Relaxed crystal structures

CuHgO2 (C2/m), relaxed in r2SCAN+rVV10:
{"group": "C2/m", "cell": {"a": 6.635, "b": 2.938, "c": 6.166, "beta": 116.55}, "sites": [["Cu", "2a", 0, 0, 0], ["Hg", "2d", 0, 0.5, 0.5], ["O", "4i", 0.4064, 0, 0.7727]]}

Li2CuO2 (Immm), relaxed in HSE06+D3:
{"group": "Immm", "cell": {"a": 3.542, "b": 2.828, "c": 9.226}, "sites": [["Cu", "2b", 0, 0.5, 0.5], ["Li", "4j", 0.5, 0, 0.2862], ["O", "4i", 0, 0, 0.357]]}

Na4CuO4 (Cmcm), relaxed in r2SCAN+rVV10:
{"group": "Cmcm", "cell": {"a": 8.624, "b": 8.576, "c": 6.621}, "sites": [["Cu", "4c", 0, 0.3272, 0.25], ["Na", "8e", 0.1639, 0, 0], ["Na", "8g", 0.3434, 0.2064, 0.25], ["O", "8f", 0, 0.2049, 0.0205], ["O", "8g", 0.1807, 0.4344, 0.25]]}

Na4CuO4 (I4/m), relaxed in r2SCAN+rVV10:
{"group": "I4/m", "cell": {"a": 7.102, "c": 4.555}, "sites": [["Cu", "2a", 0, 0, 0], ["Na", "8h", 0.1979, 0.4039, 0], ["O", "8h", 0.2436, 0.0772, 0]]}

K4CuO4 (I4/m), relaxed in r2SCAN+rVV10:
{"group": "I4/m", "cell": {"a": 7.654, "c": 5.289}, "sites": [["Cu", "2a", 0, 0, 0], ["K", "8h", 0.207, 0.4183, 0], ["O", "8h", 0.2265, 0.0727, 0]]}

Cs4CuO4 (C2/m), relaxed in r2SCAN+rVV10:
{"group": "C2/m", "cell": {"a": 10.059, "b": 6.649, "c": 6.39, "beta": 107.26}, "sites": [["Cu", "2a", 0, 0, 0], ["Cs", "4i", 0.3881, 0, 0.1812], ["Cs", "4i", 0.1892, 0, 0.6124], ["O", "8j", 0.1042, 0.1932, 0.1766]]}

Cs3CuO3 (P63/m), relaxed in r2SCAN+rVV10:
{"group": "P6_3/m", "cell": {"a": 8.247, "c": 6.04}, "sites": [["Cu", "2c", "1/3", "2/3", 0.25], ["Cs", "6h", 0.3643, 0.2671, 0.25], ["O", "6h", 0.1296, 0.4412, 0.25]]}

Cs3CuO3 (Cmcm), relaxed in r2SCAN+rVV10:
{"group": "Cmcm", "cell": {"a": 9.487, "b": 11.708, "c": 6.092}, "sites": [["Cu", "4c", 0, 0.2898, 0.25], ["Cs", "8g", 0.299, 0.113, 0.25], ["Cs", "4c", 0, 0.8904, 0.25], ["O", "8g", 0.1682, 0.3557, 0.25], ["O", "4c", 0, 0.1355, 0.25]]}

Cs2CuO3 (P-1), relaxed in r2SCAN+rVV10:
{"group": "P-1", "cell": {"a": 6.467, "b": 6.522, "c": 7.694, "alpha": 79.12, "beta": 76.15, "gamma": 61.99}, "sites": [["Cs", "1a", 0, 0, 0], ["Cs", "1b", 0, 0, 0.5], ["Cs", "2i", 0.3204, 0.3566, 0.2223], ["Cu", "2i", 0.3372, 0.333, 0.7435], ["O", "2i", 0.1864, 0.2474, 0.6437], ["O", "2i", 0.1943, 0.6128, 0.7989], ["O", "2i", 0.3975, 0.8015, 0.1836]]}

Cs2CuO3 (C2/c), relaxed in r2SCAN+rVV10:
{"group": "C2/c", "cell": {"a": 6.488, "b": 11.643, "c": 7.724, "beta": 106.49}, "sites": [["Cs", "4a", 0, 0, 0], ["Cs", "4e", 0, 0.6686, 0.25], ["Cu", "4e", 0, 0.3341, 0.25], ["O", "4e", 0, 0.185, 0.25], ["O", "8f", 0.1833, 0.405, 0.1624]]}

Cs3CuO3 (C2/m), relaxed in r2SCAN+rVV10:
{"group": "C2/m", "cell": {"a": 9.997, "b": 6.592, "c": 9.487, "beta": 100.41}, "sites": [["Cu", "4i", 0.0677, 0, 0.1483], ["O", "8j", 0.1316, 0.1997, 0.2775], ["O", "4g", 0, 0.183, 0], ["Cs", "4i", 0.2895, 0, 0.9184], ["Cs", "4i", 0.4268, 0, 0.285], ["Cs", "4i", 0.1797, 0, 0.5452]]}

Cs3CuO3 (C2/m), relaxed in r2SCAN+rVV10:
{"group": "C2/m", "cell": {"a": 7.802, "b": 11.607, "c": 7.094, "beta": 102.63}, "sites": [["Cs", "4g", 0, 0.2534, 0], ["Cs", "4h", 0, 0.189, 0.5], ["Cs", "4i", 0.6257, 0, 0.3312], ["Cu", "4i", 0.1663, 0, 0.1443], ["O", "8j", 0.2886, 0.1246, 0.276], ["O", "4i", 0.9176, 0, 0.1369]]}
